Relaxed structures from a DFT study of an adlayer of Me-amd on Ru(0001)

They can include metastable forms and reference structures, such as a clean host or a free molecule. Learned potentials proposed many of the starting structures, and made any amorphous part.

A slab (C12H27N6Ru64), relaxed in rev-vdW-DF2 with the first 32 atoms held:
109
Lattice="10.8425 0 0 -5.4212 9.3898 0 0 0 25" pbc="T T F"
Ru 0 1.565 6
Ru 2.711 1.565 6
Ru 5.421 1.565 6
Ru 8.132 1.565 6
Ru -1.355 3.912 6
Ru 1.355 3.912 6
Ru 4.066 3.912 6
Ru 6.777 3.912 6
Ru -2.711 6.26 6
Ru 0 6.26 6
Ru 2.711 6.26 6
Ru 5.421 6.26 6
Ru -4.066 8.607 6
Ru -1.355 8.607 6
Ru 1.355 8.607 6
Ru 4.066 8.607 6
Ru 1.355 0.783 8.138
Ru 4.066 0.783 8.138
Ru 6.777 0.783 8.138
Ru 9.487 0.783 8.138
Ru 0 3.13 8.138
Ru 2.711 3.13 8.138
Ru 5.421 3.13 8.138
Ru 8.132 3.13 8.138
Ru -1.355 5.477 8.138
Ru 1.355 5.477 8.138
Ru 4.066 5.477 8.138
Ru 6.777 5.477 8.138
Ru -2.711 7.825 8.138
Ru 0 7.825 8.138
Ru 2.711 7.825 8.138
Ru 5.421 7.825 8.138
Ru 1.363 8.599 10.242
Ru -0.012 1.563 10.275
Ru 2.73 1.563 10.274
Ru 5.419 1.568 10.267
Ru 8.149 1.56 10.275
Ru -1.345 3.9 10.281
Ru 1.369 3.907 10.273
Ru 4.07 3.895 10.272
Ru 6.787 3.904 10.273
Ru -2.705 6.252 10.265
Ru -0.001 6.26 10.266
Ru 2.718 6.258 10.253
Ru 5.429 6.253 10.267
Ru -4.057 8.594 10.267
Ru -1.358 8.607 10.271
Ru 4.079 8.604 10.268
Ru 1.338 0.746 12.284
Ru 6.774 0.763 12.284
Ru 5.415 3.155 12.321
Ru -1.346 5.488 12.307
Ru 4.088 5.476 12.32
Ru 6.748 5.463 12.31
Ru 0.008 7.826 12.297
Ru 2.717 7.814 12.291
Ru 5.405 7.788 12.305
Ru 4.093 0.745 12.389
Ru 9.464 0.762 12.4
Ru 0.068 3.147 12.357
Ru 2.691 3.144 12.385
Ru 8.15 3.114 12.392
Ru 1.358 5.498 12.375
Ru -2.709 7.816 12.414
N 1.371 3.074 14.224
H 1.305 0.927 14.313
N 4.402 0.282 14.432
H 6.157 1.44 14.433
N 9.154 0.805 14.483
N 8.426 3.007 14.468
N 1.26 5.377 14.46
N -2.669 8.039 14.518
H -2.431 5.085 14.57
H 1.028 7.444 14.635
H 4.419 8.223 14.634
H 6.603 6.668 14.726
C 1.421 1.819 14.974
C 1.327 4.195 15.025
C 8.726 1.892 15.138
C -1.823 8.861 15.141
C 5.436 1.014 15.158
C 8.209 4.225 15.232
C 1.101 6.562 15.294
C 4.015 9.012 15.286
C -3.614 7.312 15.361
H 2.385 1.69 15.489
H 7.16 4.324 15.572
H 0.591 1.732 15.695
H 5.028 1.883 15.713
H 3.108 8.6 15.765
H 6.001 0.37 15.855
H 0.179 6.51 15.901
H -4.29 7.996 15.904
H 1.967 6.715 15.961
H -1.958 4.313 16.103
H -3.106 6.678 16.109
H 4.756 9.217 16.082
C 1.358 4.034 16.524
C 8.55 1.842 16.643
C -1.793 8.874 16.656
H 2.183 3.373 16.827
H 0.425 3.576 16.892
H 8.159 0.865 16.954
H 7.852 2.61 16.992
H 1.485 4.992 17.035
H 4.233 0.301 17.057
H -1.396 7.925 17.054
H -2.812 8.981 17.057
H 9.507 1.984 17.177

A slab (C16H36N8Ru64), relaxed in rev-vdW-DF2 with the first 32 atoms held:
124
Lattice="10.8425 0 0 -5.4212 9.3898 0 0 0 25" pbc="T T F"
Ru 0 1.565 6
Ru 2.711 1.565 6
Ru 5.421 1.565 6
Ru 8.132 1.565 6
Ru -1.355 3.912 6
Ru 1.355 3.912 6
Ru 4.066 3.912 6
Ru 6.777 3.912 6
Ru -2.711 6.26 6
Ru 0 6.26 6
Ru 2.711 6.26 6
Ru 5.421 6.26 6
Ru -4.066 8.607 6
Ru -1.355 8.607 6
Ru 1.355 8.607 6
Ru 4.066 8.607 6
Ru 1.355 0.783 8.138
Ru 4.066 0.783 8.138
Ru 6.777 0.783 8.138
Ru 9.487 0.783 8.138
Ru 0 3.13 8.138
Ru 2.711 3.13 8.138
Ru 5.421 3.13 8.138
Ru 8.132 3.13 8.138
Ru -1.355 5.477 8.138
Ru 1.355 5.477 8.138
Ru 4.066 5.477 8.138
Ru 6.777 5.477 8.138
Ru -2.711 7.825 8.138
Ru 0 7.825 8.138
Ru 2.711 7.825 8.138
Ru 5.421 7.825 8.138
Ru 0.019 1.563 10.265
Ru 2.699 1.575 10.28
Ru 5.435 1.57 10.265
Ru 8.11 1.566 10.266
Ru -1.349 3.909 10.267
Ru 1.352 3.886 10.265
Ru 4.074 3.91 10.268
Ru 6.787 3.89 10.277
Ru -2.692 6.258 10.264
Ru -0.012 6.27 10.28
Ru 2.725 6.265 10.265
Ru 5.4 6.261 10.266
Ru -4.06 8.604 10.267
Ru -1.359 8.581 10.265
Ru 1.364 8.604 10.268
Ru 4.076 8.585 10.277
Ru 4.04 0.79 12.266
Ru 6.746 0.753 12.341
Ru 9.484 0.755 12.263
Ru -0.039 3.113 12.339
Ru 8.2 3.119 12.347
Ru 2.741 3.19 12.345
Ru 4.036 5.448 12.341
Ru 6.774 5.45 12.263
Ru 1.33 5.485 12.266
Ru -2.75 7.808 12.339
Ru 5.489 7.814 12.347
Ru 0.031 7.885 12.345
Ru 1.373 0.76 12.4
Ru 5.411 3.153 12.398
Ru -1.338 5.455 12.4
Ru 2.7 7.848 12.398
H 9.832 0.808 14.232
H 4.266 1.071 14.234
N -1.349 2.922 14.218
N 3.211 4.411 14.219
H 7.121 5.504 14.232
H 1.555 5.766 14.234
N -4.059 7.617 14.218
N 0.501 9.106 14.219
N 1.502 0.514 14.506
N 5.263 3.39 14.506
N -1.209 5.209 14.506
N 2.552 8.086 14.506
H 7.253 2.95 14.75
H 2.098 2.464 14.751
H -0.611 7.158 14.752
H 4.544 7.651 14.75
C 4.743 0.279 14.87
C 9.388 1.62 14.869
C 2.032 4.974 14.87
C 6.677 6.315 14.869
C 4.179 3.908 15.047
C -1.301 4.011 15.047
C 1.469 8.603 15.047
C -4.011 8.707 15.047
H 8.351 1.342 15.107
H 1.27 4.217 15.106
H 5.64 6.038 15.106
H -1.44 8.912 15.105
C 1.824 1.622 15.389
C 6.384 3.119 15.388
C -0.887 6.316 15.389
C 3.673 7.814 15.388
H 4.986 0.839 15.788
H -0.845 1.547 15.786
H 2.275 5.535 15.788
H -3.557 6.242 15.786
H 0.978 1.929 16.031
H 6.235 2.224 16.021
H -1.734 6.625 16.029
H 3.527 6.917 16.017
H 2.673 1.389 16.057
H 6.597 3.966 16.065
H -0.04 6.082 16.059
H 3.883 8.66 16.068
C -1.348 3.845 16.549
C 4.013 3.951 16.55
C -4.057 8.54 16.549
C 1.302 8.646 16.55
H 8.88 2.985 16.842
H 2.961 3.846 16.843
H 6.169 7.681 16.843
H 0.25 8.54 16.843
H 0.949 0.045 17.031
H 7.09 0.209 16.973
H 4.58 3.144 17.03
H -0.338 3.689 16.973
H -1.765 4.739 17.03
H 4.38 4.905 16.973
H 1.87 7.839 17.03
H -3.047 8.382 16.972

A slab (C16H36N8Ru64), relaxed in rev-vdW-DF2 with the first 32 atoms held:
124
Lattice="10.8425 0 0 -5.4212 9.3898 0 0 0 25" pbc="T T F"
Ru 0 1.565 6
Ru 2.711 1.565 6
Ru 5.421 1.565 6
Ru 8.132 1.565 6
Ru -1.355 3.912 6
Ru 1.355 3.912 6
Ru 4.066 3.912 6
Ru 6.777 3.912 6
Ru -2.711 6.26 6
Ru 0 6.26 6
Ru 2.711 6.26 6
Ru 5.421 6.26 6
Ru -4.066 8.607 6
Ru -1.355 8.607 6
Ru 1.355 8.607 6
Ru 4.066 8.607 6
Ru 1.355 0.783 8.138
Ru 4.066 0.783 8.138
Ru 6.777 0.783 8.138
Ru 9.487 0.783 8.138
Ru 0 3.13 8.138
Ru 2.711 3.13 8.138
Ru 5.421 3.13 8.138
Ru 8.132 3.13 8.138
Ru -1.355 5.477 8.138
Ru 1.355 5.477 8.138
Ru 4.066 5.477 8.138
Ru 6.777 5.477 8.138
Ru -2.711 7.825 8.138
Ru 0 7.825 8.138
Ru 2.711 7.825 8.138
Ru 5.421 7.825 8.138
Ru 0.013 1.56 10.259
Ru 2.702 1.574 10.276
Ru 5.431 1.568 10.26
Ru 8.112 1.567 10.272
Ru -1.354 3.909 10.268
Ru 1.353 3.887 10.271
Ru 4.071 3.906 10.268
Ru 6.787 3.893 10.274
Ru -2.698 6.255 10.259
Ru -0.009 6.269 10.276
Ru 2.72 6.263 10.26
Ru 5.401 6.261 10.272
Ru -4.064 8.604 10.268
Ru -1.358 8.582 10.271
Ru 1.36 8.601 10.268
Ru 4.076 8.588 10.274
Ru 6.733 0.746 12.338
Ru 4.038 0.791 12.27
Ru 9.483 0.752 12.268
Ru -0.053 3.105 12.338
Ru 4.023 5.441 12.339
Ru 6.773 5.447 12.268
Ru 1.327 5.486 12.27
Ru -2.763 7.8 12.338
Ru 1.363 0.766 12.388
Ru 5.41 3.143 12.387
Ru 8.193 3.137 12.355
Ru 2.751 3.175 12.352
Ru -1.347 5.461 12.389
Ru 2.699 7.837 12.387
Ru 5.482 7.832 12.355
Ru 0.041 7.87 12.352
N -1.364 2.972 14.231
N 3.245 4.381 14.23
N -4.073 7.666 14.232
N 0.534 9.075 14.231
H 3.909 0.241 14.255
H 8.943 0.92 14.255
H 1.199 4.938 14.255
H 6.235 5.615 14.256
N 1.492 0.564 14.483
N 5.298 3.362 14.483
N -1.219 5.259 14.482
N 2.587 8.058 14.483
H 6.931 2.153 14.806
H 1.265 2.584 14.801
H 4.223 6.852 14.805
H -1.446 7.279 14.803
C 4.794 0.224 14.938
C 9.365 1.697 14.938
C 2.085 4.921 14.937
C 6.655 6.392 14.94
C 4.281 3.987 15.038
C -1.188 4.066 15.038
C 1.569 8.682 15.038
C -3.898 8.761 15.039
H 4.943 1.24 15.316
H -0.525 1.32 15.323
C 1.73 1.733 15.309
C 6.428 2.984 15.311
H 2.233 5.937 15.316
H -3.235 6.016 15.327
C -0.98 6.427 15.31
C 3.719 7.683 15.31
H 2.809 1.948 15.391
H 7.156 3.809 15.39
H 0.099 6.643 15.39
H 4.445 8.509 15.388
H 8.644 1.746 15.772
H 1.77 4.275 15.775
H 5.932 6.442 15.772
H -0.942 8.969 15.776
H 1.311 1.646 16.328
H 6.142 2.67 16.331
H -1.397 6.338 16.329
H 3.434 7.368 16.331
C -0.962 3.904 16.526
C 4.253 4.268 16.525
C -3.673 8.6 16.527
C 1.542 8.96 16.526
H 6.295 0.401 16.773
H -0.58 2.909 16.775
H 3.593 5.107 16.77
H -3.288 7.607 16.777
H 5.256 4.508 16.902
H -0.242 4.644 16.9
H 2.543 9.209 16.901
H -2.957 9.343 16.902
H 3.891 3.389 17.088
H -1.903 4.047 17.089
H 1.19 8.076 17.089
H -4.615 8.739 17.088

A slab (C16H36N8Ru64), relaxed in rev-vdW-DF2 with the first 32 atoms held:
124
Lattice="10.8425 0 0 -5.4212 9.3898 0 0 0 25" pbc="T T F"
Ru 0 1.565 6
Ru 2.711 1.565 6
Ru 5.421 1.565 6
Ru 8.132 1.565 6
Ru -1.355 3.912 6
Ru 1.355 3.912 6
Ru 4.066 3.912 6
Ru 6.777 3.912 6
Ru -2.711 6.26 6
Ru 0 6.26 6
Ru 2.711 6.26 6
Ru 5.421 6.26 6
Ru -4.066 8.607 6
Ru -1.355 8.607 6
Ru 1.355 8.607 6
Ru 4.066 8.607 6
Ru 1.355 0.783 8.138
Ru 4.066 0.783 8.138
Ru 6.777 0.783 8.138
Ru 9.487 0.783 8.138
Ru 0 3.13 8.138
Ru 2.711 3.13 8.138
Ru 5.421 3.13 8.138
Ru 8.132 3.13 8.138
Ru -1.355 5.477 8.138
Ru 1.355 5.477 8.138
Ru 4.066 5.477 8.138
Ru 6.777 5.477 8.138
Ru -2.711 7.825 8.138
Ru 0 7.825 8.138
Ru 2.711 7.825 8.138
Ru 5.421 7.825 8.138
Ru -4.067 8.594 10.247
Ru 0.013 1.57 10.265
Ru 2.715 1.567 10.277
Ru 5.422 1.564 10.267
Ru 8.13 1.552 10.263
Ru -1.338 3.924 10.28
Ru 1.359 3.915 10.286
Ru 4.066 3.91 10.273
Ru 6.777 3.917 10.269
Ru -2.706 6.241 10.275
Ru 0.009 6.251 10.276
Ru 2.712 6.261 10.279
Ru 5.421 6.252 10.269
Ru -1.352 8.606 10.252
Ru 1.354 8.61 10.277
Ru 4.053 8.61 10.279
Ru 1.32 0.702 12.332
Ru 9.503 0.826 12.311
Ru 8.114 3.133 12.276
Ru 5.422 3.156 12.296
Ru 1.363 5.488 12.319
Ru 4.052 5.477 12.311
Ru -2.72 7.815 12.271
Ru -0.016 7.821 12.294
Ru 5.389 7.796 12.286
Ru 4.043 0.777 12.352
Ru 6.78 0.807 12.369
Ru 0.005 3.079 12.362
Ru 2.727 3.115 12.405
Ru -1.365 5.511 12.404
Ru 6.779 5.474 12.414
Ru 2.687 7.857 12.432
N -0.557 2.128 14.259
N 0.944 0.376 14.376
N 3.866 0.772 14.424
H 8.612 3.393 14.39
H -3.533 7.904 14.436
N 6.96 0.894 14.458
H 5.668 2.538 14.488
N 2.856 2.852 14.495
N 6.999 5.386 14.527
N -1.558 5.824 14.505
N 2.575 8.206 14.543
H -0.193 8.586 14.478
H 0.467 6.312 14.575
H 2.003 4.729 14.672
H 5.005 4.796 14.688
H 3.45 6.342 14.749
C 0.125 1.207 14.986
C 3.329 1.773 15.124
C -1.517 2.868 15.052
C -4.101 8.57 15.105
C -1.01 9.006 15.096
C 6.337 1.991 15.176
C -2.704 5.638 15.181
H -1.746 8.206 15.217
C 2.071 9.278 15.164
C 2.298 3.901 15.326
C 5.816 5.15 15.343
C -0.339 6.038 15.275
C 3.076 7.141 15.396
H 5.847 8.007 15.424
H 7.054 2.727 15.557
H 8.759 2.2 15.707
H -1.032 3.637 15.673
H -0.019 5.133 15.818
H 5.471 6.067 15.847
H 1.392 3.568 15.866
H 5.731 1.656 16.027
H -0.418 6.851 16.017
H 3.915 7.472 16.038
H -3.485 8.772 15.998
H 3.018 4.29 16.072
H 5.976 4.388 16.127
H 2.295 6.72 16.058
H -0.579 9.233 16.083
C -0.097 1.106 16.479
C 3.276 1.744 16.64
H 9.796 0.604 16.705
C -2.735 5.682 16.696
C 2.025 9.307 16.683
H -0.143 2.102 16.943
H 0.698 0.537 16.967
H 2.308 2.103 17.007
H 3.441 0.744 17.052
H 7.423 0.94 17.078
H 4.038 2.417 17.069
H 7.905 4.678 17.108
H -1.795 6.031 17.13
H -3.543 6.337 17.056
H 1.121 8.79 17.051
H 2.875 8.785 17.135

A slab (C16H36N8Ru64), relaxed in rev-vdW-DF2 with the first 32 atoms held:
124
Lattice="10.8425 0 0 -5.4212 9.3898 0 0 0 25" pbc="T T F"
Ru 0 1.565 6
Ru 2.711 1.565 6
Ru 5.421 1.565 6
Ru 8.132 1.565 6
Ru -1.355 3.912 6
Ru 1.355 3.912 6
Ru 4.066 3.912 6
Ru 6.777 3.912 6
Ru -2.711 6.26 6
Ru 0 6.26 6
Ru 2.711 6.26 6
Ru 5.421 6.26 6
Ru -4.066 8.607 6
Ru -1.355 8.607 6
Ru 1.355 8.607 6
Ru 4.066 8.607 6
Ru 1.355 0.783 8.138
Ru 4.066 0.783 8.138
Ru 6.777 0.783 8.138
Ru 9.487 0.783 8.138
Ru 0 3.13 8.138
Ru 2.711 3.13 8.138
Ru 5.421 3.13 8.138
Ru 8.132 3.13 8.138
Ru -1.355 5.477 8.138
Ru 1.355 5.477 8.138
Ru 4.066 5.477 8.138
Ru 6.777 5.477 8.138
Ru -2.711 7.825 8.138
Ru 0 7.825 8.138
Ru 2.711 7.825 8.138
Ru 5.421 7.825 8.138
Ru -2.711 6.247 10.248
Ru 0.018 1.577 10.279
Ru 2.715 1.569 10.285
Ru 5.423 1.563 10.273
Ru 8.133 1.571 10.269
Ru -1.35 3.893 10.275
Ru 1.366 3.904 10.275
Ru 4.068 3.915 10.279
Ru 6.777 3.905 10.27
Ru 0.004 6.259 10.252
Ru 2.71 6.263 10.277
Ru 5.409 6.263 10.279
Ru -4.053 8.612 10.265
Ru -1.351 8.609 10.277
Ru 1.357 8.607 10.267
Ru 4.065 8.595 10.263
Ru 6.779 0.809 12.296
Ru 9.471 0.787 12.275
Ru 2.719 3.142 12.319
Ru 5.408 3.13 12.31
Ru 6.747 5.45 12.287
Ru -1.363 5.468 12.271
Ru 1.341 5.475 12.294
Ru -2.744 7.744 12.334
Ru 5.439 7.871 12.311
Ru 1.362 0.733 12.36
Ru 4.083 0.769 12.402
Ru 8.137 3.128 12.417
Ru -0.008 3.165 12.405
Ru 4.044 5.511 12.432
Ru -0.023 7.822 12.351
Ru 2.716 7.852 12.369
N -4.63 9.163 14.251
H 9.96 1.042 14.383
N -3.124 7.418 14.38
N -0.196 7.827 14.423
H 7.043 0.206 14.491
N 4.21 0.514 14.492
N 8.352 3.041 14.535
N -0.207 3.483 14.5
H -2.195 5.55 14.451
N 3.936 5.864 14.542
H 1.195 6.278 14.486
N 2.905 7.945 14.458
H 1.803 4.037 14.61
H 3.339 2.384 14.663
H 6.35 2.48 14.66
H 4.801 3.997 14.748
C -0.16 0.526 15.042
C -3.942 8.251 14.986
H -0.378 5.848 15.143
C -2.738 6.232 15.124
C 0.347 6.663 15.083
C -0.732 8.828 15.124
C -1.351 3.301 15.183
C 3.436 6.938 15.163
C 2.278 9.036 15.182
C 3.649 1.563 15.32
C 7.155 2.808 15.335
C 0.998 3.709 15.288
C 4.434 4.799 15.395
H 7.217 5.683 15.48
H 8.415 0.374 15.584
H 0.335 1.303 15.642
H 4.7 9.261 15.716
H 1.345 2.791 15.793
H 2.751 1.225 15.871
H 6.817 3.719 15.853
H 5.276 5.126 16.033
H -2.096 6.449 15.994
H 1.659 8.691 16.019
H 4.37 1.965 16.058
H 7.29 2.018 16.096
H 3.652 4.383 16.06
H 0.879 4.476 16.071
H 0.734 6.864 16.094
C -4.156 8.167 16.48
C -0.774 8.812 16.64
C -1.316 3.412 16.695
C 3.387 6.965 16.681
H 5.736 7.675 16.72
H -4.191 9.168 16.934
H -0.998 4.424 16.998
H 2.482 6.448 17.045
H -3.361 7.598 16.969
H -1.749 9.15 17.01
H 5.394 0.12 17.056
H -0.586 2.712 17.131
H 4.237 6.443 17.134
H -0.581 7.821 17.063
H 3.363 7.987 17.078
H 8.555 3.221 17.156

A slab (C20H45N10Ru64), relaxed in rev-vdW-DF2 with the first 32 atoms held:
139
Lattice="10.8425 0 0 -5.4212 9.3898 0 0 0 25" pbc="T T F"
Ru 0 1.565 6
Ru 2.711 1.565 6
Ru 5.421 1.565 6
Ru 8.132 1.565 6
Ru -1.355 3.912 6
Ru 1.355 3.912 6
Ru 4.066 3.912 6
Ru 6.777 3.912 6
Ru -2.711 6.26 6
Ru 0 6.26 6
Ru 2.711 6.26 6
Ru 5.421 6.26 6
Ru -4.066 8.607 6
Ru -1.355 8.607 6
Ru 1.355 8.607 6
Ru 4.066 8.607 6
Ru 1.355 0.783 8.138
Ru 4.066 0.783 8.138
Ru 6.777 0.783 8.138
Ru 9.487 0.783 8.138
Ru 0 3.13 8.138
Ru 2.711 3.13 8.138
Ru 5.421 3.13 8.138
Ru 8.132 3.13 8.138
Ru -1.355 5.477 8.138
Ru 1.355 5.477 8.138
Ru 4.066 5.477 8.138
Ru 6.777 5.477 8.138
Ru -2.711 7.825 8.138
Ru 0 7.825 8.138
Ru 2.711 7.825 8.138
Ru 5.421 7.825 8.138
Ru 8.162 1.583 10.247
Ru 5.426 6.242 10.245
Ru 1.354 8.598 10.24
Ru 4.07 8.607 10.245
Ru 2.731 1.547 10.303
Ru 0.009 1.576 10.297
Ru 5.4 1.581 10.297
Ru -1.336 3.901 10.282
Ru 1.348 3.912 10.298
Ru 4.084 3.878 10.265
Ru 6.78 3.898 10.272
Ru 0.01 6.244 10.278
Ru -2.715 6.263 10.27
Ru 2.686 6.267 10.272
Ru -4.06 8.593 10.269
Ru -1.371 8.623 10.283
Ru 6.802 0.837 12.248
Ru 1.353 0.747 12.33
Ru 9.466 0.732 12.322
Ru 2.737 3.118 12.307
Ru 8.146 3.143 12.302
Ru -1.39 5.462 12.312
Ru 4.048 5.455 12.263
Ru 6.774 5.455 12.289
Ru 5.357 7.748 12.327
Ru -0.004 7.843 12.283
Ru 2.707 7.897 12.303
Ru 0.005 3.153 12.435
Ru 1.333 5.472 12.411
Ru -2.759 7.802 12.363
Ru 4.112 0.799 12.48
Ru 5.486 3.157 12.477
H -0.826 7.79 13.951
H 3.676 5.092 14.094
N 3.294 9.147 14.135
H -4.615 9.329 14.074
H 7.027 1.113 14.244
H 3.009 3.304 14.172
H 0.87 8.522 14.191
H -1.013 6.033 14.43
N 4.934 7.558 14.4
N -3.034 7.956 14.393
N 0.232 3.281 14.543
N 1.263 5.354 14.53
C -0.177 8.526 14.546
N 4.574 0.397 14.584
H 2.4 0.651 14.603
N 5.116 3.538 14.566
C 3.799 4.043 14.551
H -2.646 5.305 14.552
H -0.623 1.412 14.709
H 6.083 5.848 14.675
H 2.225 7.171 14.708
C -3.695 9.191 14.718
C 7.789 0.593 14.882
H 7.647 3.228 14.947
C 4.113 8.408 14.96
C -1.906 5.924 15.088
C 0.776 4.306 15.2
H 8.337 1.405 15.35
C 5.515 6.567 15.28
C -0.261 2.195 15.374
C 1.866 6.379 15.362
C -2.509 7.251 15.443
H -0.145 8.052 15.538
H 2.7 2.092 15.575
H 3.44 4.238 15.577
H 7.203 0.07 15.653
H -4.087 9.194 15.748
C 5.728 3.687 15.8
H 4.73 6.017 15.813
C 4.478 0.855 15.896
C 7.172 3.357 15.932
H 2.721 5.998 15.948
H 0.527 1.765 16.013
H -1.085 2.528 16.029
H -1.555 5.365 15.96
H 6.181 6.995 16.041
H 1.159 6.817 16.087
C 3.32 1.685 16.375
H 7.27 2.439 16.531
H 7.688 4.156 16.478
C 4.019 8.566 16.457
H 9.368 0.237 16.731
C 0.864 4.317 16.716
N -2.614 7.71 16.661
N 5.347 0.412 16.772
N 5.053 4.133 16.826
H 3.117 8.08 16.864
H 2.691 1.018 16.99
H 3.671 2.514 17.002
H 1.916 4.319 17.045
H 4.894 8.141 16.959
H 0.407 5.231 17.123
H 0.375 3.463 17.185
H -2.249 5.898 17.787
C -2.039 6.987 17.773
H -0.937 7.111 17.812
C 5.716 4.374 18.087
H 6.263 5.338 18.076
C 5.125 0.675 18.177
H 5.096 1.753 18.419
H 6.441 3.594 18.392
H 4.173 0.244 18.543
H -2.434 7.4 18.714
H 5.942 0.224 18.761
H 4.959 4.448 18.883

A slab (C20H45N10Ru64), relaxed in rev-vdW-DF2 with the first 32 atoms held:
139
Lattice="10.8425 0 0 -5.4212 9.3898 0 0 0 25" pbc="T T F"
Ru 0 1.565 6
Ru 2.711 1.565 6
Ru 5.421 1.565 6
Ru 8.132 1.565 6
Ru -1.355 3.912 6
Ru 1.355 3.912 6
Ru 4.066 3.912 6
Ru 6.777 3.912 6
Ru -2.711 6.26 6
Ru 0 6.26 6
Ru 2.711 6.26 6
Ru 5.421 6.26 6
Ru -4.066 8.607 6
Ru -1.355 8.607 6
Ru 1.355 8.607 6
Ru 4.066 8.607 6
Ru 1.355 0.783 8.138
Ru 4.066 0.783 8.138
Ru 6.777 0.783 8.138
Ru 9.487 0.783 8.138
Ru 0 3.13 8.138
Ru 2.711 3.13 8.138
Ru 5.421 3.13 8.138
Ru 8.132 3.13 8.138
Ru -1.355 5.477 8.138
Ru 1.355 5.477 8.138
Ru 4.066 5.477 8.138
Ru 6.777 5.477 8.138
Ru -2.711 7.825 8.138
Ru 0 7.825 8.138
Ru 2.711 7.825 8.138
Ru 5.421 7.825 8.138
Ru 0.014 1.518 10.267
Ru 2.699 1.548 10.269
Ru 5.426 1.597 10.261
Ru 8.139 1.569 10.276
Ru -1.371 3.92 10.275
Ru 1.375 3.917 10.262
Ru 4.078 3.918 10.272
Ru 6.794 3.916 10.283
Ru 5.423 6.249 10.274
Ru -2.692 6.251 10.274
Ru 0.006 6.256 10.287
Ru 2.713 6.262 10.273
Ru -4.064 8.604 10.272
Ru -1.347 8.598 10.254
Ru 1.359 8.601 10.268
Ru 4.071 8.607 10.28
Ru 0.008 3.095 12.239
Ru 4.077 0.797 12.273
Ru 6.761 0.819 12.287
Ru 2.727 3.114 12.298
Ru 4.08 5.509 12.304
Ru 6.776 5.518 12.313
Ru -2.715 7.81 12.293
Ru 5.435 7.796 12.308
Ru 1.402 0.709 12.427
Ru 9.446 0.805 12.365
Ru 8.148 3.071 12.4
Ru 5.429 3.231 12.414
Ru -1.33 5.488 12.385
Ru 1.351 5.458 12.369
Ru 2.677 7.848 12.357
Ru 0.007 7.856 12.36
H -0.465 3.612 13.89
H 2.068 2.959 14.09
H 4.571 1.027 14.178
H 6.432 1.167 14.244
H 0.259 1.875 14.366
N 8.987 2.066 14.38
N 0.128 8.086 14.428
N 2.43 8.091 14.4
N 1.84 0.864 14.533
C -0.514 2.63 14.479
N 5.385 2.99 14.472
N 1.199 5.342 14.456
N -1.105 5.436 14.464
H 3.271 5.435 14.507
H -1.935 7.917 14.525
C 5.451 1.584 14.635
H -3.123 5.825 14.627
H -4.386 7.763 14.623
H 5.67 5.562 14.729
H 4.316 7.293 14.695
C 2.307 2.191 14.887
H 4.228 9.039 14.888
C 0.049 5.343 15.13
C 3.692 8.103 15.095
C 1.286 8.178 15.079
H 3.345 2.228 15.203
C -2.348 5.285 15.189
C 2.435 5.283 15.211
C -1.098 8.157 15.199
H 8.169 4.234 15.263
H -0.319 3.124 15.44
C 5.131 3.685 15.643
H -1.288 9.15 15.624
C 1.769 0.106 15.686
H 5.414 1.288 15.696
H 2.601 4.316 15.701
C 5.478 5.131 15.723
C -4.176 8.106 15.651
C 8.645 1.838 15.757
H 1.743 2.576 15.758
H 2.505 6.064 15.979
H -1.131 7.436 16.027
H -0.228 0.934 16.141
H -3.454 7.422 16.111
N 7.54 2.253 16.25
H -2.313 5.716 16.206
H 4.693 5.708 16.226
H 3.606 7.96 16.184
H 6.379 5.234 16.347
H 5.758 8.03 16.264
C 0.041 5.147 16.637
C 1.308 8.397 16.578
C 9.74 1.296 16.674
N 4.637 3.053 16.666
N 2.161 0.644 16.814
H 2.02 9.185 16.831
H -0.778 4.483 16.944
H 0.979 4.705 16.991
H 0.33 8.706 16.961
H 1.612 7.49 17.123
H -0.107 6.096 17.176
H 9.36 0.478 17.301
H -0.76 2.084 17.367
C 7.295 2.175 17.675
H 6.255 1.858 17.84
H 3.558 4.501 17.794
C 4.382 3.763 17.896
H -2.753 8.328 17.999
C -3.361 9.259 18.025
H 7.375 3.193 18.099
H 7.967 1.524 18.258
H 5.255 4.324 18.286
H -4.4 8.944 18.265
H 4.07 3.043 18.668
H 2.424 0.472 18.871
